Relaxed structures from a DFT study of Mg at the Σ3 (110) twist grain boundary in bcc Mo

They can include metastable forms and reference structures, such as a clean host or a free molecule. Learned potentials proposed many of the starting structures, and made any amorphous part.

A periodic cell (MgMo155), relaxed in r2SCAN with the first 24 atoms held:
156
Lattice="7.7178 5.4573 0 -7.7178 5.4573 0 -1.2939 -1.0299 29.1011" pbc="T T T"
Mo -3.859 4.106 0.008
Mo 3.859 4.106 0.008
Mo -3.859 6.834 0.008
Mo 3.859 6.834 0.008
Mo -1.278 2.285 0.075
Mo 1.276 3.164 0.08
Mo -1.278 5.014 0.075
Mo 6.44 5.014 0.075
Mo -6.442 5.892 0.08
Mo 1.276 5.893 0.08
Mo -1.278 7.742 0.075
Mo 1.276 8.621 0.08
Mo -3.873 1.317 26.81
Mo 1.288 2.204 26.816
Mo -3.873 4.046 26.81
Mo 3.845 4.046 26.81
Mo -6.43 4.932 26.816
Mo 1.288 4.933 26.816
Mo -3.873 6.774 26.81
Mo 1.288 7.661 26.816
Mo -1.293 0.379 26.88
Mo -1.293 3.108 26.88
Mo -1.293 5.836 26.88
Mo -1.293 8.565 26.88
Mo 0 1.369 2.286
Mo 2.574 2.284 2.272
Mo -2.575 3.188 2.272
Mo -0.001 4.098 2.286
Mo -5.144 5.012 2.272
Mo 2.574 5.013 2.272
Mo -2.575 5.917 2.272
Mo 5.143 5.917 2.273
Mo -0.001 6.827 2.286
Mo 2.573 7.742 2.272
Mo -2.575 8.646 2.272
Mo -0.001 9.555 2.286
Mo -1.29 2.292 4.501
Mo 1.285 3.196 4.499
Mo -3.862 4.107 4.494
Mo 3.856 4.106 4.495
Mo -1.29 5.019 4.501
Mo 6.428 5.02 4.501
Mo -6.433 5.925 4.5
Mo 1.286 5.924 4.499
Mo -3.861 6.836 4.494
Mo 3.857 6.835 4.495
Mo -1.29 7.748 4.501
Mo 1.285 8.652 4.5
Mo -0.004 1.387 6.728
Mo 2.571 2.295 6.731
Mo -2.578 3.205 6.729
Mo -0.004 4.116 6.728
Mo -5.146 5.023 6.731
Mo 2.571 5.024 6.731
Mo -2.58 5.933 6.728
Mo 5.138 5.934 6.727
Mo -0.005 6.844 6.729
Mo 2.572 7.752 6.73
Mo -2.579 8.664 6.727
Mo -0.004 9.574 6.728
Mo -1.296 2.307 8.954
Mo 1.279 3.208 8.959
Mo -3.868 4.124 8.966
Mo 3.853 4.123 8.96
Mo -1.295 5.035 8.959
Mo 6.426 5.038 8.959
Mo -6.437 5.939 8.959
Mo 1.281 5.938 8.956
Mo -3.865 6.85 8.961
Mo 3.853 6.853 8.963
Mo -1.292 7.764 8.957
Mo 1.282 8.668 8.955
Mo -0.003 1.406 11.185
Mo 2.571 2.315 11.182
Mo -2.582 3.221 11.192
Mo -0.009 4.133 11.174
Mo -5.157 5.037 11.183
Mo 2.564 5.04 11.183
Mo -2.583 5.945 11.183
Mo 5.137 5.943 11.184
Mo -0.006 6.863 11.171
Mo 2.567 7.769 11.186
Mo -2.581 8.673 11.179
Mo -0.004 9.588 11.173
Mo -1.296 2.354 13.386
Mo 1.269 3.215 13.389
Mo 3.853 4.108 13.441
Mo -1.278 5.08 13.375
Mo 6.434 5.065 13.369
Mo 1.272 5.945 13.392
Mo -6.461 5.956 13.38
Mo -3.851 6.849 13.422
Mo 3.853 6.83 13.435
Mo -1.281 7.806 13.377
Mo 1.273 8.673 13.385
Mo -3.869 4.113 13.469
Mo -0.064 1.32 15.666
Mo -2.598 2.169 15.747
Mo -0.01 4.031 15.69
Mo -2.546 4.876 15.743
Mo 5.128 4.903 15.735
Mg -5.137 5.759 15.742
Mo 2.567 5.782 15.749
Mo -0.019 6.759 15.677
Mo -2.619 7.616 15.737
Mo 0 9.492 15.692
Mo -5.158 2.999 15.754
Mo 2.567 3.095 15.756
Mo -1.3 0.359 17.95
Mo 1.28 2.166 17.916
Mo -3.886 4.018 17.925
Mo 3.845 4.001 17.95
Mo 1.265 4.919 17.949
Mo -1.294 5.813 17.948
Mo 1.272 7.632 17.945
Mo -1.3 8.542 17.936
Mo -1.296 3.083 17.958
Mo -6.471 4.899 17.982
Mo -3.848 6.742 17.996
Mo 3.853 6.713 17.959
Mo -0.017 1.284 20.169
Mo -2.587 2.198 20.16
Mo -5.152 3.088 20.167
Mo 2.554 3.098 20.171
Mo -0.009 3.998 20.155
Mo -2.578 4.91 20.175
Mo 5.141 4.914 20.166
Mo -5.16 5.823 20.172
Mo 2.559 5.82 20.166
Mo -0.016 6.738 20.16
Mo -2.58 7.647 20.164
Mo -0.014 9.46 20.158
Mo -1.294 0.373 22.396
Mo -3.867 1.285 22.396
Mo 1.273 2.192 22.397
Mo -1.295 3.102 22.406
Mo -3.869 4.015 22.396
Mo 3.85 4.014 22.392
Mo -6.443 4.919 22.394
Mo 1.271 4.92 22.397
Mo -1.299 5.832 22.395
Mo -3.87 6.745 22.394
Mo 1.272 7.649 22.393
Mo -1.296 8.561 22.41
Mo -0.01 1.294 24.62
Mo -2.579 2.197 24.616
Mo -5.155 3.113 24.607
Mo 2.562 3.113 24.608
Mo -7.729 4.023 24.617
Mo -0.012 4.024 24.617
Mo -2.579 4.928 24.619
Mo 5.137 4.929 24.624
Mo -5.155 5.842 24.605
Mo 2.563 5.842 24.604
Mo -0.008 6.751 24.624
Mo -2.578 7.656 24.617

A periodic cell (MgMo155), relaxed in r2SCAN with the first 24 atoms held:
156
Lattice="7.7178 5.4573 0 -7.7178 5.4573 0 -1.2939 -1.0299 29.1011" pbc="T T T"
Mo -3.859 4.106 0.008
Mo 3.859 4.106 0.008
Mo -3.859 6.834 0.008
Mo 3.859 6.834 0.008
Mo -1.278 2.285 0.075
Mo 1.276 3.164 0.08
Mo -1.278 5.014 0.075
Mo 6.44 5.014 0.075
Mo -6.442 5.892 0.08
Mo 1.276 5.893 0.08
Mo -1.278 7.742 0.075
Mo 1.276 8.621 0.08
Mo -3.873 1.317 26.81
Mo 1.288 2.204 26.816
Mo -3.873 4.046 26.81
Mo 3.845 4.046 26.81
Mo -6.43 4.932 26.816
Mo 1.288 4.933 26.816
Mo -3.873 6.774 26.81
Mo 1.288 7.661 26.816
Mo -1.293 0.379 26.88
Mo -1.293 3.108 26.88
Mo -1.293 5.836 26.88
Mo -1.293 8.565 26.88
Mo -0.002 1.37 2.288
Mo 2.572 2.284 2.271
Mo -2.577 3.188 2.274
Mo -0.002 4.098 2.284
Mo -5.145 5.013 2.273
Mo 2.572 5.013 2.274
Mo -2.576 5.917 2.271
Mo 5.143 5.917 2.27
Mo -0.003 6.826 2.287
Mo 2.573 7.742 2.273
Mo -2.577 8.646 2.275
Mo -0.003 9.553 2.283
Mo -1.292 2.291 4.5
Mo 1.284 3.195 4.501
Mo -3.863 4.108 4.494
Mo 3.855 4.109 4.49
Mo -1.293 5.019 4.503
Mo 6.425 5.02 4.503
Mo -6.436 5.92 4.495
Mo 1.283 5.923 4.499
Mo -3.865 6.835 4.496
Mo 3.853 6.835 4.497
Mo -1.293 7.748 4.501
Mo 1.283 8.653 4.501
Mo -0.007 1.389 6.733
Mo 2.567 2.295 6.721
Mo -2.584 3.205 6.728
Mo -0.009 4.115 6.731
Mo -5.149 5.025 6.736
Mo 2.565 5.024 6.737
Mo -2.58 5.934 6.729
Mo 5.133 5.933 6.727
Mo -0.007 6.844 6.73
Mo 2.568 7.753 6.727
Mo -2.584 8.661 6.731
Mo -0.007 9.573 6.729
Mo 1.281 5.945 8.949
Mo -1.301 2.3 8.953
Mo 1.279 3.209 8.96
Mo -3.872 4.116 8.954
Mo 3.846 4.119 8.964
Mo -1.3 5.032 8.951
Mo 6.42 5.034 8.957
Mo -6.436 5.942 8.958
Mo -3.87 6.854 8.966
Mo 3.853 6.857 8.969
Mo -1.293 7.767 8.956
Mo 1.273 8.659 8.964
Mo 0.01 4.113 11.133
Mo -2.611 5.957 11.147
Mo -0.015 1.396 11.178
Mo 2.56 2.313 11.194
Mo -2.576 3.233 11.215
Mo -5.161 5.039 11.182
Mo 2.566 5.042 11.184
Mo 5.126 5.937 11.181
Mo -0.03 6.837 11.203
Mo 2.563 7.771 11.171
Mo -2.586 8.681 11.186
Mo -0.006 9.598 11.167
Mo -1.289 2.309 13.375
Mo 1.241 3.233 13.39
Mg -1.279 5.101 13.388
Mo 6.43 5.077 13.383
Mo -6.45 5.945 13.393
Mo 1.312 5.971 13.384
Mo -3.86 6.821 13.439
Mo 3.85 6.823 13.441
Mo -1.295 7.858 13.378
Mo 1.26 8.68 13.38
Mo -3.921 4.081 13.463
Mo 3.841 4.098 13.454
Mo -0.008 1.292 15.69
Mo -2.592 2.18 15.741
Mo -5.159 3.052 15.743
Mo 0.006 4.01 15.708
Mo 5.129 4.907 15.738
Mo -0.012 6.745 15.662
Mo -2.59 7.638 15.743
Mo -0.008 9.484 15.694
Mo 2.573 3.056 15.757
Mo -2.603 4.898 15.75
Mo -5.147 5.799 15.762
Mo 2.577 5.782 15.753
Mo -1.298 0.36 17.948
Mo -1.289 3.084 17.946
Mo -3.864 3.995 17.943
Mo -6.442 4.917 17.945
Mo 1.272 4.914 17.946
Mo -1.302 5.821 17.946
Mo 1.274 7.638 17.937
Mo -1.294 8.547 17.943
Mo 1.274 2.186 17.951
Mo 3.85 3.995 17.958
Mo -3.864 6.727 17.954
Mo 3.849 6.725 17.953
Mo -0.01 1.278 20.163
Mo -2.58 2.195 20.165
Mo -5.159 3.094 20.169
Mo 2.563 3.095 20.168
Mo -0.011 4.009 20.162
Mo -2.579 4.92 20.165
Mo 5.138 4.92 20.168
Mo -5.154 5.82 20.165
Mo 2.562 5.824 20.164
Mo -0.013 6.734 20.157
Mo -2.578 7.649 20.169
Mo -0.01 9.463 20.16
Mo -1.295 0.376 22.401
Mo -3.866 1.288 22.397
Mo 1.275 2.192 22.396
Mo -1.294 3.104 22.401
Mo -3.866 4.017 22.396
Mo 3.852 4.018 22.396
Mo -6.443 4.922 22.397
Mo 1.274 4.922 22.396
Mo -1.294 5.834 22.401
Mo -3.865 6.745 22.396
Mo 1.276 7.65 22.393
Mo -1.293 8.562 22.401
Mo -0.009 1.296 24.618
Mo -2.578 2.198 24.619
Mo -5.154 3.113 24.606
Mo 2.564 3.114 24.606
Mo -7.728 4.024 24.617
Mo -0.009 4.025 24.619
Mo -2.578 4.927 24.618
Mo 5.141 4.927 24.618
Mo -5.155 5.842 24.607
Mo 2.564 5.843 24.606
Mo -0.01 6.753 24.619
Mo -2.579 7.656 24.618

A periodic cell (MgMo155), relaxed in r2SCAN with the first 24 atoms held:
156
Lattice="7.7178 5.4573 0 -7.7178 5.4573 0 -1.2939 -1.0299 29.1011" pbc="T T T"
Mo -3.859 4.106 0.008
Mo 3.859 4.106 0.008
Mo -3.859 6.834 0.008
Mo 3.859 6.834 0.008
Mo -1.278 2.285 0.075
Mo 1.276 3.164 0.08
Mo -1.278 5.014 0.075
Mo 6.44 5.014 0.075
Mo -6.442 5.892 0.08
Mo 1.276 5.893 0.08
Mo -1.278 7.742 0.075
Mo 1.276 8.621 0.08
Mo -3.873 1.317 26.81
Mo 1.288 2.204 26.816
Mo -3.873 4.046 26.81
Mo 3.845 4.046 26.81
Mo -6.43 4.932 26.816
Mo 1.288 4.933 26.816
Mo -3.873 6.774 26.81
Mo 1.288 7.661 26.816
Mo -1.293 0.379 26.88
Mo -1.293 3.108 26.88
Mo -1.293 5.836 26.88
Mo -1.293 8.565 26.88
Mo 0 1.353 2.286
Mo 2.575 2.267 2.272
Mo -2.573 3.172 2.271
Mo 0 4.081 2.285
Mo -5.143 4.996 2.272
Mo 2.575 4.995 2.273
Mo -2.573 5.9 2.272
Mo 5.144 5.899 2.271
Mo 0.001 6.81 2.285
Mo 2.575 7.724 2.272
Mo -2.572 8.629 2.272
Mo 0.001 9.538 2.286
Mo -1.287 2.257 4.5
Mo 1.289 3.161 4.5
Mo -3.858 4.074 4.494
Mo 3.86 4.075 4.495
Mo -1.286 4.986 4.5
Mo 6.431 4.986 4.5
Mo -6.429 5.89 4.5
Mo 1.288 5.89 4.5
Mo -3.857 6.804 4.494
Mo 3.861 6.804 4.495
Mo -1.287 7.715 4.5
Mo 1.289 8.619 4.5
Mo 0.002 1.336 6.728
Mo 2.576 2.246 6.73
Mo -2.574 3.156 6.729
Mo 0.001 4.065 6.728
Mo -5.141 4.975 6.729
Mo 2.577 4.975 6.728
Mo -2.575 5.885 6.729
Mo 5.144 5.885 6.728
Mo 0.002 6.793 6.728
Mo 2.576 7.702 6.728
Mo -2.575 8.614 6.728
Mo 0.001 9.522 6.728
Mo -1.285 2.243 8.958
Mo 1.292 3.144 8.954
Mo -3.857 4.057 8.961
Mo 3.86 4.056 8.963
Mo -1.286 4.969 8.959
Mo 6.431 4.97 8.956
Mo -6.428 5.873 8.957
Mo 1.287 5.87 8.957
Mo -3.855 6.783 8.966
Mo 3.859 6.785 8.96
Mo -1.287 7.697 8.956
Mo 1.288 8.602 8.956
Mo 0.004 1.318 11.171
Mo 2.577 2.229 11.191
Mo -2.578 3.132 11.182
Mo -0.003 4.046 11.182
Mo -5.14 4.962 11.181
Mo 2.576 4.964 11.185
Mo -2.567 5.868 11.184
Mo 5.149 5.865 11.182
Mo -0.002 6.777 11.174
Mo 2.574 7.69 11.178
Mo -2.572 8.594 11.187
Mo -0.001 9.502 11.169
Mo -1.27 2.238 13.379
Mo 1.293 3.102 13.386
Mo -3.877 4.032 13.42
Mo 3.862 4.053 13.441
Mo -1.262 4.951 13.377
Mo 6.442 4.966 13.386
Mo -6.446 5.835 13.371
Mo 1.28 5.846 13.371
Mo 3.86 6.777 13.445
Mo -1.276 7.689 13.383
Mo 1.276 8.566 13.377
Mo -3.853 6.771 13.471
Mo 0.003 1.329 15.683
Mo -5.101 3.175 15.744
Mo 0.061 4.043 15.663
Mg -2.587 5.024 15.75
Mo 5.143 4.997 15.747
Mo -5.18 5.911 15.747
Mo 2.585 5.885 15.743
Mo -0.005 6.783 15.69
Mo 0.011 9.515 15.671
Mo -2.573 2.229 15.752
Mo 2.592 3.162 15.756
Mo -2.571 7.783 15.758
Mo -1.272 0.415 17.948
Mo -1.287 3.171 17.915
Mo -6.432 4.983 17.945
Mo 1.293 4.978 17.949
Mo -3.835 6.772 17.925
Mo 1.292 7.71 17.935
Mo -1.278 8.619 17.946
Mo 1.288 2.252 17.956
Mo -3.874 4.049 17.997
Mo 3.859 4.077 17.962
Mo -1.253 5.895 17.984
Mo 3.869 6.789 17.95
Mo -0.002 1.337 20.155
Mo -2.561 2.236 20.171
Mo -5.144 3.145 20.163
Mo 2.58 3.137 20.16
Mo 0.007 4.051 20.169
Mo -2.563 4.97 20.174
Mo 5.152 4.972 20.167
Mo -5.148 5.882 20.175
Mo 2.57 5.878 20.166
Mo 0.004 6.79 20.16
Mo -2.572 7.704 20.168
Mo 0.006 9.512 20.16
Mo -1.284 0.407 22.403
Mo -3.857 1.324 22.393
Mo 1.283 2.227 22.4
Mo -1.285 3.138 22.404
Mo -3.856 4.052 22.394
Mo 3.859 4.053 22.397
Mo -6.431 4.955 22.387
Mo 1.282 4.955 22.389
Mo -1.288 5.866 22.401
Mo -3.857 6.78 22.397
Mo 1.284 7.682 22.403
Mo -1.284 8.594 22.401
Mo -0.004 1.312 24.616
Mo -2.573 2.217 24.619
Mo -5.15 3.132 24.605
Mo 2.569 3.133 24.605
Mo -7.724 4.044 24.624
Mo -0.005 4.044 24.62
Mo -2.573 4.946 24.616
Mo 5.145 4.947 24.616
Mo -5.149 5.86 24.609
Mo 2.571 5.858 24.614
Mo -0.004 6.77 24.617
Mo -2.574 7.674 24.619

A periodic cell (MgMo155), relaxed in r2SCAN with the first 24 atoms held:
156
Lattice="7.7178 5.4573 0 -7.7178 5.4573 0 -1.2939 -1.0299 29.1011" pbc="T T T"
Mo -3.859 4.106 0.008
Mo 3.859 4.106 0.008
Mo -3.859 6.834 0.008
Mo 3.859 6.834 0.008
Mo -1.278 2.285 0.075
Mo 1.276 3.164 0.08
Mo -1.278 5.014 0.075
Mo 6.44 5.014 0.075
Mo -6.442 5.892 0.08
Mo 1.276 5.893 0.08
Mo -1.278 7.742 0.075
Mo 1.276 8.621 0.08
Mo -3.873 1.317 26.81
Mo 1.288 2.204 26.816
Mo -3.873 4.046 26.81
Mo 3.845 4.046 26.81
Mo -6.43 4.932 26.816
Mo 1.288 4.933 26.816
Mo -3.873 6.774 26.81
Mo 1.288 7.661 26.816
Mo -1.293 0.379 26.88
Mo -1.293 3.108 26.88
Mo -1.293 5.836 26.88
Mo -1.293 8.565 26.88
Mo 0.003 1.353 2.284
Mo 2.578 2.267 2.274
Mo -2.57 3.17 2.271
Mo 0.002 4.081 2.288
Mo -5.14 4.995 2.272
Mo 2.577 4.995 2.271
Mo -2.571 5.899 2.273
Mo 5.147 5.9 2.273
Mo 0.003 6.811 2.283
Mo 2.578 7.724 2.275
Mo -2.571 8.628 2.272
Mo 0.004 9.539 2.287
Mo -1.283 2.257 4.502
Mo 1.292 3.162 4.499
Mo -3.852 4.075 4.496
Mo 3.865 4.076 4.497
Mo -1.281 4.989 4.496
Mo 6.436 4.987 4.5
Mo -6.424 5.891 4.502
Mo 1.293 5.89 4.502
Mo -3.855 6.803 4.493
Mo 3.863 6.801 4.49
Mo -1.283 7.714 4.502
Mo 1.293 8.619 4.5
Mo 0.009 1.336 6.73
Mo 2.585 2.246 6.729
Mo -2.567 3.157 6.72
Mo 0.008 4.062 6.733
Mo -5.137 4.975 6.73
Mo 2.585 4.976 6.728
Mo -2.569 5.884 6.735
Mo 5.153 5.885 6.736
Mo 0.006 6.793 6.728
Mo 2.584 7.704 6.732
Mo -2.569 8.613 6.724
Mo 0.008 9.522 6.729
Mo 6.435 4.962 8.948
Mo -6.419 5.875 8.95
Mo -1.28 2.241 8.961
Mo 1.301 3.151 8.951
Mo 3.865 4.05 8.97
Mo -3.848 4.054 8.966
Mo -1.283 4.966 8.958
Mo 1.298 5.873 8.956
Mo -3.846 6.792 8.954
Mo 3.871 6.789 8.964
Mo -1.273 7.706 8.965
Mo 1.292 8.597 8.955
Mo -0.011 1.339 11.131
Mo -5.106 4.948 11.146
Mo 2.576 2.214 11.217
Mo -2.561 3.134 11.194
Mo 0.014 4.055 11.177
Mo 2.592 4.969 11.181
Mo -2.558 5.865 11.182
Mo 5.151 5.861 11.187
Mo 0.006 6.767 11.166
Mo 2.586 7.682 11.186
Mo -2.564 8.591 11.172
Mo 0.029 9.529 11.203
Mo -1.236 2.217 13.383
Mo 1.291 3.149 13.376
Mo -3.856 4.06 13.442
Mo 3.866 4.058 13.449
Mo 6.404 4.939 13.382
Mo -1.266 4.964 13.387
Mg -6.441 5.816 13.378
Mo 1.288 5.838 13.383
Mo -1.259 7.687 13.374
Mo 1.293 8.515 13.374
Mo -3.795 6.798 13.467
Mo 3.874 6.784 13.459
Mo -0.021 1.349 15.709
Mo -5.137 3.151 15.747
Mo -0.003 4.063 15.685
Mo 2.578 5.876 15.746
Mo 0 6.787 15.689
Mo -2.568 7.729 15.741
Mo 0.001 9.527 15.66
Mo -2.585 2.264 15.753
Mo 2.583 3.147 15.751
Mo -2.581 4.985 15.758
Mo 5.128 4.996 15.755
Mo -5.126 5.889 15.756
Mo -1.283 0.421 17.948
Mo 1.278 2.252 17.947
Mo -6.428 4.972 17.943
Mo 1.286 4.976 17.947
Mo -1.286 5.875 17.944
Mo -3.863 6.794 17.945
Mo 1.282 7.704 17.942
Mo -1.284 8.609 17.938
Mo -1.285 3.149 17.951
Mo -3.863 4.062 17.954
Mo 3.861 4.064 17.955
Mo 3.858 6.795 17.958
Mo -0.003 1.325 20.162
Mo -2.573 2.239 20.168
Mo -5.15 3.143 20.168
Mo 2.571 3.139 20.165
Mo -0.004 4.057 20.163
Mo -2.574 4.971 20.166
Mo 5.147 4.967 20.165
Mo -5.149 5.871 20.166
Mo 2.569 5.871 20.167
Mo -0.004 6.785 20.159
Mo -2.569 7.697 20.17
Mo 0 9.515 20.158
Mo -1.289 0.407 22.403
Mo -3.861 1.321 22.396
Mo 1.28 2.225 22.394
Mo -1.289 3.137 22.403
Mo -3.862 4.051 22.396
Mo 3.856 4.05 22.397
Mo -6.439 4.953 22.394
Mo 1.281 4.953 22.394
Mo -1.289 5.864 22.404
Mo -3.861 6.778 22.397
Mo 1.279 7.682 22.395
Mo -1.29 8.593 22.401
Mo -0.007 1.312 24.619
Mo -2.576 2.216 24.617
Mo -5.151 3.13 24.608
Mo 2.566 3.131 24.608
Mo -7.724 4.041 24.619
Mo -0.007 4.04 24.618
Mo -2.575 4.944 24.619
Mo 5.142 4.944 24.618
Mo -5.151 5.86 24.608
Mo 2.566 5.86 24.607
Mo -0.007 6.769 24.617
Mo -2.576 7.674 24.617

A periodic cell (MgMo155), relaxed in r2SCAN with the first 24 atoms held:
156
Lattice="7.7178 5.4573 0 -7.7178 5.4573 0 -1.2939 -1.0299 29.1011" pbc="T T T"
Mo -3.859 4.106 0.008
Mo 3.859 4.106 0.008
Mo -3.859 6.834 0.008
Mo 3.859 6.834 0.008
Mo -1.278 2.285 0.075
Mo 1.276 3.164 0.08
Mo -1.278 5.014 0.075
Mo 6.44 5.014 0.075
Mo -6.442 5.892 0.08
Mo 1.276 5.893 0.08
Mo -1.278 7.742 0.075
Mo 1.276 8.621 0.08
Mo -3.873 1.317 26.81
Mo 1.288 2.204 26.816
Mo -3.873 4.046 26.81
Mo 3.845 4.046 26.81
Mo -6.43 4.932 26.816
Mo 1.288 4.933 26.816
Mo -3.873 6.774 26.81
Mo 1.288 7.661 26.816
Mo -1.293 0.379 26.88
Mo -1.293 3.108 26.88
Mo -1.293 5.836 26.88
Mo -1.293 8.565 26.88
Mo -0.004 1.373 2.286
Mo 2.571 2.289 2.271
Mo -2.577 3.193 2.273
Mo -0.004 4.103 2.284
Mo -5.147 5.017 2.272
Mo 2.571 5.017 2.272
Mo -2.578 5.921 2.273
Mo 5.14 5.921 2.272
Mo -0.003 6.831 2.285
Mo 2.571 7.746 2.272
Mo -2.577 8.651 2.272
Mo -0.004 9.56 2.284
Mo -1.295 2.3 4.499
Mo 1.281 3.203 4.5
Mo -3.866 4.115 4.495
Mo 3.852 4.115 4.495
Mo -1.294 5.029 4.501
Mo 6.423 5.027 4.501
Mo -6.437 5.931 4.499
Mo 1.28 5.931 4.498
Mo -3.866 6.844 4.494
Mo 3.852 6.844 4.495
Mo -1.294 7.758 4.5
Mo 1.281 8.66 4.5
Mo -0.011 1.398 6.73
Mo 2.564 2.306 6.73
Mo -2.587 3.218 6.729
Mo -0.012 4.126 6.728
Mo -5.153 5.036 6.731
Mo 2.565 5.037 6.731
Mo -2.585 5.949 6.725
Mo 5.133 5.948 6.727
Mo -0.011 6.856 6.731
Mo 2.563 7.762 6.728
Mo -2.587 8.675 6.728
Mo -0.011 9.585 6.729
Mo -1.299 2.319 8.962
Mo 1.274 3.227 8.953
Mo -3.873 4.135 8.955
Mo 3.845 4.137 8.96
Mo -1.303 5.048 8.959
Mo 6.417 5.048 8.958
Mo -6.445 5.955 8.959
Mo 1.273 5.954 8.955
Mo -3.874 6.865 8.965
Mo 3.845 6.867 8.965
Mo -1.3 7.78 8.957
Mo 1.275 8.686 8.959
Mo -0.014 1.423 11.165
Mo 2.56 2.332 11.179
Mo -2.595 3.232 11.186
Mo -0.017 4.15 11.172
Mo -5.161 5.057 11.191
Mo 2.555 5.055 11.184
Mo -2.591 5.964 11.179
Mo 5.126 5.96 11.185
Mo -0.015 6.881 11.171
Mo 2.555 7.784 11.185
Mo -2.587 8.697 11.188
Mo -0.017 9.609 11.177
Mo -1.309 2.374 13.381
Mo 1.255 3.24 13.388
Mo -3.876 4.116 13.429
Mo 3.837 4.116 13.433
Mo -1.3 5.098 13.373
Mo 6.425 5.113 13.402
Mo -6.438 5.97 13.376
Mo 1.26 5.968 13.385
Mo 3.832 6.839 13.44
Mo -3.873 6.855 13.431
Mo -1.298 7.82 13.378
Mo 1.26 8.699 13.396
Mg -0.028 1.29 15.681
Mo -2.642 2.183 15.736
Mo 2.527 3.025 15.743
Mo -0.027 4.069 15.684
Mo -2.606 4.896 15.734
Mo 5.125 4.883 15.74
Mo -5.124 5.731 15.738
Mo 2.557 5.765 15.746
Mo -0.025 6.744 15.688
Mo -2.61 7.618 15.735
Mo -0.025 9.419 15.698
Mo -5.159 3.023 15.753
Mo -1.298 3.057 17.922
Mo 3.838 3.98 17.947
Mo -6.466 4.912 17.925
Mo 1.256 4.904 17.944
Mo -1.315 5.812 17.948
Mo -1.304 8.524 17.945
Mo -1.331 0.338 17.979
Mo 1.282 2.174 17.978
Mo -3.88 3.98 17.963
Mo -3.878 6.707 17.957
Mo 3.832 6.708 17.959
Mo 1.268 7.618 17.952
Mo -0.021 1.266 20.169
Mo -2.592 2.186 20.173
Mo -5.168 3.088 20.162
Mo 2.552 3.085 20.163
Mo -0.024 4 20.161
Mo -2.585 4.901 20.163
Mo 5.127 4.903 20.167
Mo -5.161 5.804 20.171
Mo 2.555 5.809 20.165
Mo -0.021 6.724 20.164
Mo -2.593 7.638 20.167
Mo -0.018 9.449 20.163
Mo -1.299 0.369 22.399
Mo -3.871 1.279 22.39
Mo 1.267 2.184 22.394
Mo -1.301 3.097 22.402
Mo -3.873 4.009 22.4
Mo 3.844 4.01 22.402
Mo -6.449 4.912 22.397
Mo 1.268 4.911 22.394
Mo -1.302 5.826 22.401
Mo -3.875 6.739 22.391
Mo 1.269 7.64 22.396
Mo -1.302 8.555 22.399
Mo -0.013 1.291 24.617
Mo -2.581 2.193 24.619
Mo -5.157 3.108 24.605
Mo 2.561 3.109 24.605
Mo -7.73 4.021 24.619
Mo -0.013 4.02 24.619
Mo -2.582 4.924 24.617
Mo 5.136 4.922 24.617
Mo -5.158 5.84 24.608
Mo 2.558 5.84 24.612
Mo -0.013 6.749 24.617
Mo -2.579 7.65 24.622
